Relaxed structures: Pm-3m FeRh(100) on C2/m Ga2O3(100)

2 cells of FeRh(100) on 1 of Ga2O3(100), with [010] along [010]; the film is strained by +1.8% and −2.7% in the plane and +0.5% along its normal. The learned potential PET-MAD placed the film on the substrate, for up to three pairs of terminations. DFT then relaxed up to 6 Å on each side of the interface, with the rest of the substrate held and the rest of the film rigid, and the same atoms of each slab alone.

The interface (8 Fe, 16 Ga, 24 O and 8 Rh atoms), relaxed in r2SCAN+rVV10:
56
Lattice="3.0397 0 0 0 5.807 0 0 0 48" pbc="T T F"
O 1.518 1.219 6.934
O 1.52 4.522 6.953
Ga 3.038 5.777 7.211
Ga 1.519 2.866 7.812
O 3.039 2.854 8.874
O 0 5.8 9.102
Ga 1.52 5.769 10.116
Ga 3.038 2.958 10.822
O 1.519 1.573 11.027
O 1.518 4.153 10.957
O 0 2.749 12.846
O 0 0.141 12.934
Ga 1.52 1.353 13.014
Ga 0 4.341 13.822
O 1.52 1.485 14.944
O 1.52 4.299 14.861
Ga 0 1.442 15.983
Ga 1.52 4.431 16.791
O 0 5.643 16.871
O 0 3.035 16.959
O 1.52 4.206 18.787
O 1.52 1.599 18.875
Ga 0 2.811 18.955
Ga 1.52 5.799 19.763
O 0 5.756 20.802
O 0 2.943 20.886
Ga 1.52 2.9 21.924
Ga 0 0.081 22.732
O 1.52 1.293 22.812
O 1.52 4.492 22.9
O 3.038 5.661 24.73
O 3.037 3.035 24.814
Ga 1.518 4.247 24.871
Ga 3.031 1.438 25.724
O 1.511 1.424 26.775
O 1.521 4.374 26.791
Ga 0.002 4.35 27.805
Ga 1.507 1.443 28.73
O 3.034 0.109 28.791
O 3.034 2.776 28.774
Fe 2.855 0.174 30.883
Fe 2.867 2.72 30.881
Rh 1.364 4.355 32.358
Rh 1.361 1.455 32.515
Fe 2.872 2.944 33.916
Fe 2.874 5.766 33.913
Rh 1.353 1.452 35.423
Rh 1.351 4.356 35.432
Fe 2.872 0 36.931
Fe 2.872 2.903 36.931
Rh 1.352 1.451 38.43
Rh 1.352 4.355 38.43
Fe 2.872 0 39.929
Fe 2.872 2.903 39.929
Rh 1.352 1.451 41.428
Rh 1.352 4.355 41.428

The slab of C2/m Ga2O3(100) alone (16 Ga and 24 O atoms), relaxed in r2SCAN+rVV10:
40
Lattice="3.0397 0 0 0 5.807 0 0 0 35.84" pbc="T T F"
O 1.518 1.219 6.981
O 1.52 4.522 7
Ga 3.038 5.777 7.258
Ga 1.519 2.866 7.859
O 3.039 2.854 8.921
O 0 5.8 9.149
Ga 1.52 5.769 10.164
Ga 3.038 2.958 10.87
O 1.518 4.153 11.005
O 1.519 1.573 11.074
O 0 2.749 12.893
O 0 0.141 12.981
Ga 1.52 1.353 13.061
Ga 0 4.341 13.869
O 1.52 4.299 14.908
O 1.52 1.485 14.991
Ga 0 1.442 16.03
Ga 1.52 4.431 16.838
O 0 5.643 16.918
O 0 3.035 17.006
O 1.52 4.206 18.834
O 1.52 1.599 18.923
Ga 0 2.811 19.003
Ga 1.52 5.799 19.81
O 0 5.756 20.849
O 0 2.943 20.933
Ga 1.52 2.9 21.972
Ga 0 0.081 22.779
O 1.52 1.293 22.859
O 1.52 4.492 22.947
O 0 3.088 24.838
O 0 5.666 24.768
Ga 1.52 4.283 24.961
Ga 0.001 1.472 25.678
O 1.52 1.439 26.692
O 1.52 4.385 26.91
Ga 0 4.373 27.97
Ga 1.52 1.462 28.582
O 0.001 0.211 28.847
O 0 2.718 28.828

The strained slab of Pm-3m FeRh(100) alone (8 Fe and 8 Rh atoms), relaxed in r2SCAN+rVV10:
16
Lattice="3.0397 0 0 0 5.807 0 0 0 24" pbc="T T F"
Fe 1.738 2.894 6.797
Fe 1.738 5.798 6.797
Rh 0.218 1.442 8.216
Rh 0.218 4.346 8.216
Fe 1.738 2.894 9.748
Fe 1.738 5.798 9.748
Rh 0.218 1.442 11.235
Rh 0.218 4.346 11.235
Fe 1.738 2.894 12.75
Fe 1.738 5.797 12.75
Rh 0.218 1.442 14.249
Rh 0.218 4.346 14.249
Fe 1.738 2.894 15.748
Fe 1.738 5.797 15.748
Rh 0.218 1.442 17.247
Rh 0.218 4.346 17.247

The interface (8 Fe, 16 Ga, 24 O and 8 Rh atoms), relaxed in r2SCAN+rVV10:
56
Lattice="3.0397 0 0 0 5.807 0 0 0 48" pbc="T T F"
O 1.518 1.219 6.728
O 1.52 4.522 6.746
Ga 3.038 5.777 7.005
Ga 1.519 2.866 7.605
O 3.039 2.854 8.667
O 0 5.8 8.895
Ga 1.52 5.769 9.91
Ga 3.038 2.958 10.616
O 1.519 1.573 10.82
O 1.518 4.153 10.751
O 0 2.749 12.639
O 0 0.141 12.727
Ga 1.52 1.353 12.807
Ga 0 4.341 13.615
O 1.52 1.485 14.738
O 1.52 4.299 14.654
Ga 0 1.442 15.777
Ga 1.52 4.431 16.584
O 0 5.643 16.664
O 0 3.035 16.752
O 1.52 4.206 18.581
O 1.52 1.599 18.669
Ga 0 2.811 18.749
Ga 1.52 5.799 19.556
O 0 5.756 20.595
O 0 2.943 20.679
Ga 1.52 2.9 21.718
Ga 0 0.081 22.526
O 1.52 1.293 22.605
O 1.52 4.492 22.694
O 0 5.665 24.523
O 0 3.051 24.605
Ga 1.52 4.258 24.673
Ga 0.001 1.448 25.503
O 1.521 1.431 26.542
O 1.52 4.374 26.601
Ga 0 4.356 27.62
Ga 1.52 1.447 28.492
O 0 2.744 28.544
O 0 0.152 28.562
Rh 0.017 2.895 30.818
Rh 0.017 5.792 30.824
Fe 1.537 1.441 32.15
Fe 1.537 4.343 32.164
Rh 0.018 2.891 33.721
Rh 0.018 5.796 33.722
Fe 1.538 1.44 35.19
Fe 1.538 4.344 35.191
Rh 0.018 2.892 36.706
Rh 0.018 5.796 36.706
Fe 1.538 1.44 38.205
Fe 1.538 4.344 38.205
Rh 0.018 2.892 39.704
Rh 0.018 5.796 39.704
Fe 1.538 1.44 41.203
Fe 1.538 4.344 41.203

The strained slab of Pm-3m FeRh(100) alone (8 Fe and 8 Rh atoms), relaxed in r2SCAN+rVV10:
16
Lattice="3.0397 0 0 0 5.807 0 0 0 24" pbc="T T F"
Rh 0.024 2.89 6.867
Rh 0.024 5.793 6.867
Fe 1.543 1.438 8.184
Fe 1.543 4.341 8.184
Rh 0.023 2.89 9.762
Rh 0.023 5.793 9.762
Fe 1.543 1.438 11.229
Fe 1.543 4.341 11.229
Rh 0.023 2.89 12.75
Rh 0.023 5.793 12.75
Fe 1.543 1.438 14.249
Fe 1.543 4.341 14.249
Rh 0.023 2.89 15.748
Rh 0.023 5.793 15.748
Fe 1.543 1.438 17.247
Fe 1.543 4.341 17.247
